Relaxed structures from a DFT study of interstitial C at the asymmetric 53° grain boundary (12 -10 -2 3)/(-4 -6 10 13) in hcp Ru

They can include metastable forms and reference structures, such as a clean host or a free molecule. Learned potentials proposed many of the starting structures, and made any amorphous part.

The boundary with its guest (C2Ru286), relaxed in r2SCAN:
288
Lattice="11.129 0 0.0046 1.6223 11.665 -0.0011 -3.7202 5.769 30.3541" pbc="T T T"
Ru 1.308 0.128 0.12
Ru 9.812 6.755 0.099
Ru 8.184 1.977 0.273
Ru 1.296 7.018 0.343
Ru 10.799 2.24 0.529
Ru 8.176 8.874 0.525
Ru 6.546 4.089 0.68
Ru 10.784 9.123 0.751
Ru 9.162 4.344 0.923
Ru 6.524 10.978 0.922
Ru 4.904 6.187 1.127
Ru 9.146 11.233 1.19
Ru 3.267 1.407 1.309
Ru 7.527 6.457 1.373
Ru 5.878 1.674 1.559
Ru 3.248 8.322 1.573
Ru 1.652 3.529 1.731
Ru 5.874 8.579 1.781
Ru 4.283 3.756 1.97
Ru 1.612 10.412 1.965
Ru 11.121 5.642 2.173
Ru 4.235 10.678 2.239
Ru 9.496 0.846 2.353
Ru 2.618 5.905 2.43
Ru 0.984 1.121 2.605
Ru 9.498 7.752 2.627
Ru 7.841 2.965 2.78
Ru 0.966 8.014 2.857
Ru 10.482 3.24 3.022
Ru 7.844 9.857 3.045
Ru 6.26 5.04 3.2
Ru 10.46 10.109 3.284
Ru 8.868 5.301 3.436
Ru 6.195 11.967 3.453
Ru 4.586 7.19 3.611
Ru 8.774 12.225 3.63
Ru 2.95 2.357 3.797
Ru 7.177 7.484 3.814
Ru 5.573 2.619 4.069
Ru 2.902 9.281 4.095
Ru 1.324 4.496 4.261
Ru 5.54 9.534 4.307
Ru 4.001 4.767 4.377
Ru 1.264 11.383 4.388
Ru 9.12 1.858 4.702
Ru 10.871 6.623 4.703
Ru 3.871 11.658 4.728
Ru 2.31 6.876 4.901
Ru 0.634 2.093 5.066
Ru 9.146 8.777 5.112
Ru 7.548 3.875 5.359
Ru 0.621 9.02 5.534
Ru 7.441 10.861 5.543
Ru 10.172 4.194 5.584
Ru 5.957 6.071 5.643
Ru 8.518 6.367 5.671
Ru 10.01 11.157 5.684
Ru 4.245 1.26 5.95
Ru 4.271 8.105 6.05
Ru 2.771 3.398 6.141
Ru 6.941 8.498 6.53
Ru 5.348 3.555 6.632
Ru 2.102 11.887 6.728
Ru 1.199 5.379 6.752
Ru 3.779 5.613 6.75
Ru 4.976 10.414 6.765
Ru 6.821 1.324 6.883
Ru 9.405 1.736 7.051
Ru 2.444 9.479 7.345
Ru 10.119 6.226 7.483
Ru 7.516 5.829 7.783
Ru 11.245 10.681 7.783
Ru 1.647 2.149 7.875
Ru 8.595 10.409 7.862
Ru 5.347 7.134 8.104
Ru -0.564 3.722 8.173
Ru 7.874 3.404 8.33
Ru 2.645 7.064 8.315
Ru 6.38 11.771 8.344
Ru 0.346 8.222 8.467
Ru 2.708 4.269 8.611
Ru 3.703 11.492 8.681
Ru 8.835 7.971 8.801
Ru 5.506 4.628 8.876
Ru 6.612 9.263 9.128
Ru 1.343 12.674 9.08
Ru 9.874 12.462 9.179
Ru 6.001 2.068 9.531
Ru 0.713 5.676 9.462
Ru 4.009 8.978 9.463
Ru 9.26 5.368 9.733
Ru 1.745 10.197 9.868
Ru 4.956 13.515 9.86
Ru 10.25 9.925 10.045
C 3.759 4.752 10.06
Ru 6.967 6.667 10.128
Ru 1.024 3.072 10.249
Ru 4.337 6.566 10.371
Ru 7.946 11.186 10.42
Ru 9.548 2.833 10.476
Ru 2 7.694 10.717
Ru 5.353 10.971 10.698
Ru 7.3 4.088 10.894
Ru 10.531 7.414 10.895
Ru 3.021 12.217 11.134
Ru 4.789 3.687 11.243
Ru 8.269 8.67 11.264
Ru 0.404 11.934 11.353
Ru 2.349 5.093 11.547
Ru 5.671 8.45 11.582
Ru 9.243 13.205 11.656
Ru -0.227 4.84 11.763
Ru 3.378 9.666 11.928
Ru 6.631 12.925 11.954
Ru 8.613 6.105 12.159
Ru 0.731 9.412 12.177
Ru 2.7 2.533 12.354
Ru 6.002 5.849 12.42
Ru 9.573 10.658 12.55
Ru 1.706 13.954 12.589
Ru 3.682 7.133 12.807
Ru 6.985 10.399 12.788
Ru 8.946 3.547 12.957
Ru 1.069 6.855 13.014
Ru 4.683 11.664 13.182
Ru 6.353 3.304 13.268
Ru 9.91 8.117 13.383
Ru 2.049 11.405 13.423
Ru 4.028 4.555 13.641
Ru 7.288 7.859 13.635
Ru 1.422 4.288 13.844
Ru -0.253 12.672 13.806
Ru 5.009 9.123 14.023
Ru 8.282 12.412 14.038
Ru -0.878 5.558 14.233
Ru 2.379 8.863 14.265
Ru 5.99 13.674 14.415
Ru 7.644 5.303 14.477
Ru 0.093 10.12 14.635
Ru 3.359 13.408 14.665
Ru 5.338 6.564 14.863
Ru 8.616 9.861 14.885
Ru -0.545 3.014 15.046
Ru 2.714 6.31 15.1
Ru 6.329 11.12 15.256
Ru 9.589 14.416 15.31
Ru 0.428 7.568 15.472
Ru 3.706 10.866 15.494
Ru 5.685 4.021 15.691
Ru 8.951 7.309 15.722
Ru 3.054 3.755 15.942
Ru 1.399 12.127 15.879
Ru 6.664 8.566 16.092
Ru 9.921 11.871 16.124
Ru 0.761 5.017 16.319
Ru 4.034 8.306 16.334
Ru 7.621 13.141 16.512
Ru 9.297 4.757 16.55
Ru 1.756 9.57 16.722
Ru 5.015 12.874 16.715
Ru 6.994 6.024 16.934
Ru -0.867 9.313 16.974
Ru 2.69 14.126 17.089
Ru 4.36 5.766 17.175
Ru 7.975 10.574 17.343
Ru 0.098 13.883 17.4
Ru 5.361 10.296 17.55
Ru 2.058 7.03 17.568
Ru 7.337 3.475 17.768
Ru -0.53 6.771 17.806
Ru 3.041 11.581 17.937
Ru 6.344 14.897 18.002
Ru 8.312 8.018 18.18
Ru 0.43 11.324 18.198
Ru 2.412 4.504 18.402
Ru 5.665 7.763 18.428
Ru 9.271 12.589 18.594
Ru -0.199 4.225 18.7
Ru 3.373 8.98 18.774
Ru 6.694 12.337 18.809
Ru 8.64 5.495 19.004
Ru 0.775 8.759 19.093
Ru 4.255 13.742 19.113
Ru 6.023 5.212 19.223
Ru -1.488 10.015 19.461
Ru 1.743 13.341 19.463
Ru 7.044 9.736 19.64
Ru 3.69 6.458 19.658
Ru 1.098 6.243 19.937
Ru -0.505 14.596 19.881
Ru 4.706 10.863 19.986
Ru 8.02 14.358 20.108
Ru 2.076 10.762 20.229
Ru -1.207 7.504 20.311
C 5.272 12.682 20.298
Ru 4.087 3.914 20.497
Ru 7.298 7.232 20.489
Ru -0.217 12.061 20.624
Ru 3.042 15.362 20.826
Ru 5.035 8.452 20.894
Ru 8.331 11.753 20.895
Ru -0.831 4.967 21.178
Ru 2.431 8.166 21.229
Ru 7.701 4.755 21.276
Ru 3.538 12.801 21.481
Ru 0.209 9.459 21.556
Ru 5.341 5.937 21.676
Ru 6.336 13.161 21.745
Ru 8.698 9.207 21.89
Ru 2.663 5.658 22.012
Ru 6.399 10.365 22.042
Ru 1.169 14.025 22.027
Ru 9.608 13.707 22.183
Ru 3.697 10.295 22.253
Ru 0.449 7.02 22.494
Ru 7.396 15.28 22.481
Ru -2.202 6.748 22.574
Ru 1.527 11.6 22.574
Ru -1.076 11.203 22.874
Ru 6.599 7.951 23.011
Ru -0.362 15.693 23.305
Ru 2.223 16.106 23.473
Ru 6.942 5.542 23.629
Ru 4.068 7.015 23.592
Ru 5.265 11.817 23.606
Ru 7.844 12.05 23.605
Ru 3.696 13.874 23.724
Ru 2.102 8.932 23.826
Ru 6.272 14.031 24.216
Ru 4.772 9.324 24.307
Ru 4.798 16.169 24.407
Ru -0.966 6.273 24.672
Ru 0.525 11.062 24.685
Ru 3.087 11.358 24.714
Ru 1.603 6.569 24.814
Ru 8.423 8.409 24.823
Ru -1.129 13.235 24.773
Ru 1.495 13.554 24.997
Ru -0.102 8.652 25.244
Ru 8.41 15.337 25.291
Ru 6.734 10.553 25.456
Ru 5.173 5.772 25.628
Ru -1.828 10.806 25.653
Ru -0.076 15.572 25.655
Ru 7.779 6.046 25.968
Ru 5.043 12.662 25.98
Ru 3.503 7.895 26.05
Ru 7.72 12.933 26.096
Ru 6.141 8.148 26.261
Ru 3.471 14.81 26.287
Ru 1.866 9.945 26.542
Ru 6.093 15.072 26.56
Ru 0.27 5.205 26.727
Ru 4.457 10.24 26.745
Ru 2.848 5.463 26.904
Ru 0.175 12.128 26.921
Ru -1.416 7.32 27.073
Ru 2.783 12.389 27.156
Ru 1.199 7.573 27.312
Ru -1.439 14.19 27.335
Ru 8.078 9.416 27.499
Ru 1.202 14.464 27.577
Ru -0.455 9.677 27.73
Ru 8.059 16.309 27.752
Ru 6.426 11.524 27.926
Ru -0.453 16.583 28.003
Ru 4.808 6.752 28.117
Ru -2.078 11.787 28.184
Ru 7.432 7.018 28.391
Ru 4.761 13.673 28.386
Ru 3.17 8.851 28.576
Ru 7.392 13.9 28.626
Ru 5.796 9.108 28.784
Ru 3.165 15.755 28.797
Ru 1.517 10.972 28.983
Ru 5.777 16.022 29.047
Ru -0.103 6.197 29.166
Ru 4.14 11.242 29.229
Ru 2.52 6.451 29.434
Ru -0.119 13.085 29.433
Ru -1.741 8.307 29.605
Ru 2.497 13.34 29.677
Ru 0.868 8.555 29.831
Ru -1.756 15.189 29.827
Ru 7.748 10.412 30.013
Ru 0.86 15.453 30.084
Ru 7.735 17.301 30.237
Ru -0.768 10.674 30.258
